Relaxed structures: P-4m2 Si3Ge(110) [diamond structure (100)] on Pnma La2TiO5(100)

3 cells of Si3Ge(110) on 2 of La2TiO5(100), with [1-1-1] along [010]; the film is strained by +1.1% and −2.2% in the plane and +0.5% along its normal. The learned potential PET-MAD placed the film on the substrate, for up to three pairs of terminations. DFT then relaxed up to 6 Å on each side of the interface, with the rest of the substrate held and the rest of the film rigid, and the same atoms of each slab alone.

The interface (Ge27H12La32O80Si81Ti16), relaxed in r2SCAN+rVV10:
248
Lattice="-7.8388 0 0 -3.9194 -11.378 0 0 0 61.44" pbc="T T F"
O -10.726 -8.722 6.951
O -6.807 -8.722 6.951
O -5.687 -4.516 6.953
O -1.767 -4.516 6.953
La -6.833 -2.746 7.654
La -2.913 -2.746 7.654
La -6.818 -6.431 7.804
La -2.898 -6.431 7.804
Ti -10.745 -9.715 8.368
Ti -6.826 -9.715 8.368
O -6.835 -0.351 8.571
O -2.916 -0.351 8.571
O -8.798 -9.856 8.954
O -4.878 -9.856 8.954
O -4.918 -2.639 8.954
O -0.999 -2.639 8.954
O -8.827 -6.183 9.198
O -4.907 -6.183 9.198
O -6.923 -4.359 9.416
O -3.004 -4.359 9.416
O -6.84 -8.206 9.515
O -2.921 -8.206 9.515
Ti -8.867 -4.386 9.79
Ti -4.947 -4.386 9.79
La -4.886 -0.537 10.202
La -0.966 -0.537 10.202
La -8.805 -8.111 10.805
La -4.886 -8.111 10.805
O -8.847 -4.174 11.536
O -4.928 -4.174 11.536
O -6.852 -1.176 11.665
O -2.933 -1.176 11.665
O -8.819 -10.214 11.919
O -4.899 -10.214 11.919
O -6.859 -7.623 12.235
O -2.939 -7.623 12.235
La -6.859 -3.247 12.88
La -2.939 -3.247 12.88
La -10.778 -10.682 13.321
La -6.859 -10.682 13.321
Ti -6.859 -7.144 13.954
Ti -2.939 -7.144 13.954
O -8.819 -3.085 14.236
O -4.899 -3.085 14.236
O -6.859 -5.298 14.322
O -2.939 -5.298 14.322
O -8.819 -7.106 14.441
O -4.899 -7.106 14.441
O -6.859 -1.417 14.711
O -2.939 -1.417 14.711
O -8.819 -10.988 14.83
O -4.899 -10.988 14.83
O -10.778 -8.774 14.916
O -6.859 -8.774 14.916
Ti -4.899 -1.455 15.197
Ti -0.98 -1.455 15.197
La -8.819 -4.993 15.831
La -4.899 -4.993 15.831
La -8.819 -8.936 16.272
La -4.899 -8.936 16.272
O -4.899 -1.934 16.916
O -0.98 -1.934 16.916
O -6.859 -4.526 17.233
O -2.939 -4.526 17.233
O -8.819 -6.853 17.417
O -4.899 -6.853 17.417
O -10.778 -9.444 17.733
O -6.859 -9.444 17.733
La -6.859 -2.442 18.377
La -2.939 -2.442 18.377
La -6.859 -6.385 18.819
La -2.939 -6.385 18.819
Ti -10.778 -9.923 19.452
Ti -6.859 -9.923 19.452
O -4.899 -2.604 19.733
O -0.98 -2.604 19.733
O -6.859 -0.391 19.82
O -2.939 -0.391 19.82
O -8.819 -9.961 19.939
O -4.899 -9.961 19.939
O -6.859 -4.272 20.209
O -2.939 -4.272 20.209
O -8.819 -6.08 20.328
O -4.899 -6.08 20.328
O -6.859 -8.293 20.414
O -2.939 -8.293 20.414
Ti -8.819 -4.234 20.695
Ti -4.899 -4.234 20.695
La -4.899 -0.696 21.329
La -0.98 -0.696 21.329
La -8.819 -8.131 21.77
La -4.899 -8.131 21.77
O -8.819 -3.755 22.414
O -4.899 -3.755 22.414
O -6.855 -1.162 22.65
O -2.944 -1.171 22.727
O -8.819 -10.191 22.876
O -4.896 -10.199 22.878
O -2.931 -7.648 23.372
O -6.829 -7.739 23.459
La -6.85 -3.288 23.832
La -2.977 -3.264 23.907
La -10.793 -10.663 24.253
La -6.849 -10.675 24.304
Ti -2.9 -7.15 25.093
O -8.816 -3.184 25.124
Ti -6.817 -7.184 25.163
O -6.818 -5.325 25.301
O -2.909 -5.319 25.408
O -4.932 -3.185 25.416
O -6.855 -1.417 25.407
O -2.984 -1.451 25.619
O -8.816 -10.988 25.709
O -8.79 -7.153 25.665
O -4.844 -7.156 25.703
O -4.891 -11.01 25.802
O -10.752 -8.825 26.033
O -6.784 -8.893 26.123
Ti -1.093 -1.567 26.1
Ti -5.102 -1.429 26.135
La -4.875 -5.065 26.918
La -8.715 -4.797 26.949
La -8.788 -9.028 27.237
La -4.762 -9.29 27.336
O -1.013 -2.318 27.612
O -5.683 -1.442 27.828
O -6.863 -6.29 27.907
O -2.864 -5.038 28.191
Si -6.379 -0.017 28.476
Si -6.824 -7.084 29.355
Si -2.843 -4.107 29.562
Ge -5.195 -3.723 29.943
Ge -9.091 -7.574 30
Si -4.579 -7.514 29.974
Si -8.405 -3.833 30.062
Ge -0.261 -0.054 30.184
Si -9.243 -11.313 30.492
Si -4.734 -9.407 31.418
Si -4.737 -5.635 31.44
Si -8.723 -5.669 31.509
Si -4.887 -1.959 31.547
Si -0.742 -1.986 31.507
Si -8.729 -9.35 31.582
Si -6.703 -9.508 32.81
Ge -2.807 -1.891 32.782
Ge -10.695 -9.413 32.936
Ge -6.717 -5.729 32.85
Si -2.827 -5.692 32.88
Si -6.747 -1.946 32.976
Si -2.793 -3.786 34.246
Si -2.847 -0.002 34.237
Si -6.697 -7.64 34.252
Si -2.865 -7.521 34.328
Si -6.772 -3.841 34.312
Si -6.725 -0.006 34.283
Ge -8.703 -7.602 35.624
Si -4.784 -7.601 35.646
Si -8.703 -3.808 35.646
Ge -4.784 -3.81 35.624
Si -4.784 -0.016 35.646
Ge -0.864 -0.017 35.624
Si -8.674 -9.509 37.034
Si -4.814 -9.486 37.033
Si -8.733 -5.694 37.033
Si -4.755 -5.716 37.034
Si -4.814 -1.901 37.033
Si -0.835 -1.923 37.034
Ge -10.663 -9.498 38.374
Si -6.743 -9.497 38.395
Ge -6.744 -5.706 38.374
Si -2.824 -5.705 38.395
Si -6.743 -1.912 38.395
Ge -2.824 -1.913 38.374
Si -6.714 -7.612 39.783
Si -2.854 -7.59 39.783
Si -6.774 -3.797 39.783
Si -2.795 -3.82 39.783
Si -6.714 -0.027 39.783
Si -2.854 -0.005 39.783
Ge -8.703 -7.602 41.123
Si -4.784 -7.601 41.145
Si -8.703 -3.808 41.145
Ge -4.784 -3.81 41.123
Si -4.784 -0.016 41.145
Ge -0.864 -0.017 41.123
Si -8.674 -9.509 42.533
Si -4.814 -9.486 42.532
Si -8.733 -5.694 42.532
Si -4.755 -5.716 42.533
Si -4.814 -1.901 42.532
Si -0.835 -1.923 42.533
Ge -10.663 -9.498 43.873
Si -6.743 -9.497 43.894
Ge -6.744 -5.706 43.873
Si -2.824 -5.705 43.894
Si -6.743 -1.912 43.894
Ge -2.824 -1.913 43.873
Si -6.714 -7.612 45.282
Si -2.854 -7.59 45.281
Si -6.774 -3.797 45.281
Si -2.795 -3.82 45.282
Si -6.714 -0.027 45.282
Si -2.854 -0.005 45.281
Ge -8.703 -7.602 46.622
Si -4.784 -7.601 46.644
Si -8.703 -3.808 46.644
Ge -4.784 -3.81 46.622
Si -4.784 -0.016 46.644
Ge -0.864 -0.017 46.622
Si -8.681 -9.518 48.027
Si -4.802 -9.475 48.036
Si -8.722 -5.683 48.036
Si -4.762 -5.725 48.027
Si -4.802 -1.89 48.036
Si -0.842 -1.933 48.027
Ge -10.652 -9.497 49.39
Si -6.75 -9.496 49.372
Ge -6.732 -5.704 49.39
Si -2.831 -5.703 49.372
Si -6.75 -1.911 49.372
Ge -2.813 -1.911 49.39
Si -6.743 -11.358 50.784
Si -6.74 -7.633 50.782
Si -2.823 -7.565 50.784
Si -6.743 -3.773 50.784
Si -2.821 -3.841 50.782
Si -6.74 -0.048 50.782
Ge -4.78 -11.296 52.142
Si -4.781 -7.645 52.08
Ge -8.699 -7.503 52.142
Si -8.7 -3.852 52.08
Ge -4.78 -3.711 52.142
Si -4.781 -0.059 52.08
H -8.746 -10.271 52.989
H -4.827 -6.478 52.989
H -8.746 -2.686 52.989
H -8.728 -8.669 53.121
H -4.809 -4.877 53.121
H -0.889 -1.084 53.121
Si -4.752 -9.424 53.53
Si -8.672 -5.631 53.53
Si -4.752 -1.839 53.53
H -5.954 -9.425 54.41
H -3.534 -9.423 54.386
H -7.454 -5.63 54.386
H -2.035 -5.633 54.41
H -5.954 -1.84 54.41
H -3.534 -1.838 54.386

The strained slab of P-4m2 Si3Ge(110) [diamond structure (100)] alone (Ge27H12Si81), relaxed in r2SCAN+rVV10:
120
Lattice="-7.8388 0 0 -3.9194 -11.378 0 0 0 40.32" pbc="T T F"
Si -10.609 -10.537 7.456
Si -10.597 -8.304 8.303
Ge -4.775 -3.866 8.539
Ge -8.298 -7.599 8.565
Si -7.945 -3.9 8.649
Si -4.948 -7.635 8.74
Si -2.329 -3.846 8.775
Si -9.298 -11.354 9.148
Ge -0.326 -0.012 9.061
Si -8.741 -5.773 10.132
Si -8.673 -9.386 10.225
Si -4.759 -5.739 10.153
Si -0.8 -2.075 10.179
Si -4.864 -2.031 10.176
Si -4.878 -9.427 10.252
Si -2.841 -5.761 11.539
Ge -6.75 -5.738 11.529
Ge -2.852 -1.917 11.52
Ge -10.683 -9.543 11.588
Si -6.778 -9.53 11.632
Si -6.745 -2.021 11.633
Si -2.802 -3.867 12.934
Si -6.727 -7.631 12.978
Si -2.856 -7.604 12.983
Si -6.778 -3.892 13.008
Si -6.722 -0.093 12.973
Si -2.855 -0.046 12.984
Ge -8.709 -7.659 14.322
Si -4.79 -7.657 14.343
Si -8.709 -3.865 14.343
Ge -4.79 -3.866 14.322
Si -4.79 -0.072 14.343
Ge -0.871 -0.073 14.322
Si -8.68 -9.565 15.732
Si -4.82 -9.543 15.731
Si -8.74 -5.75 15.731
Si -4.761 -5.773 15.732
Si -4.82 -1.958 15.731
Si -0.841 -1.98 15.732
Ge -10.669 -9.555 17.071
Si -6.75 -9.554 17.093
Ge -6.75 -5.763 17.071
Si -2.83 -5.761 17.093
Si -6.75 -1.968 17.093
Ge -2.83 -1.97 17.071
Si -6.72 -7.669 18.481
Si -2.861 -7.647 18.48
Si -6.78 -3.854 18.48
Si -2.801 -3.876 18.481
Si -6.72 -0.084 18.481
Si -2.861 -0.061 18.48
Ge -8.709 -7.659 19.821
Si -4.79 -7.657 19.842
Si -8.709 -3.865 19.842
Ge -4.79 -3.866 19.821
Si -4.79 -0.072 19.842
Ge -0.871 -0.073 19.821
Si -8.68 -9.565 21.23
Si -4.82 -9.543 21.229
Si -8.74 -5.75 21.229
Si -4.761 -5.773 21.23
Si -4.82 -1.958 21.229
Si -0.841 -1.98 21.23
Ge -10.669 -9.555 22.57
Si -6.75 -9.554 22.592
Ge -6.75 -5.763 22.57
Si -2.83 -5.761 22.592
Si -6.75 -1.968 22.592
Ge -2.83 -1.97 22.57
Si -6.72 -7.669 23.98
Si -2.861 -7.647 23.979
Si -6.78 -3.854 23.979
Si -2.801 -3.876 23.98
Si -6.72 -0.084 23.98
Si -2.861 -0.061 23.979
Ge -8.709 -7.659 25.319
Si -4.79 -7.657 25.341
Si -8.709 -3.865 25.341
Ge -4.79 -3.866 25.319
Si -4.79 -0.072 25.341
Ge -0.871 -0.073 25.319
Si -8.687 -9.575 26.725
Si -4.809 -9.532 26.734
Si -4.768 -5.782 26.725
Si -8.728 -5.739 26.734
Si -0.849 -1.989 26.725
Si -4.809 -1.947 26.734
Ge -10.658 -9.553 28.088
Si -6.756 -9.553 28.07
Ge -6.738 -5.761 28.088
Si -2.837 -5.76 28.07
Si -6.756 -1.967 28.07
Ge -2.819 -1.968 28.088
Si -6.746 -7.69 29.479
Si -2.829 -7.622 29.481
Si -2.827 -3.897 29.479
Si -6.749 -3.829 29.481
Si -6.746 -0.105 29.479
Si -2.829 -0.037 29.481
Ge -4.786 -11.352 30.84
Si -4.787 -7.701 30.778
Ge -8.705 -7.56 30.84
Si -8.707 -3.908 30.778
Ge -4.786 -3.767 30.84
Si -4.787 -0.116 30.778
H -8.752 -10.328 31.686
H -4.833 -6.535 31.686
H -8.752 -2.742 31.686
H -8.734 -8.726 31.818
H -4.815 -4.933 31.818
H -0.895 -1.14 31.818
Si -4.758 -9.48 32.228
Si -8.678 -5.688 32.228
Si -4.758 -1.895 32.228
H -5.96 -9.482 33.107
H -3.541 -9.48 33.084
H -7.46 -5.687 33.084
H -2.041 -5.689 33.107
H -5.96 -1.897 33.107
H -3.541 -1.894 33.084
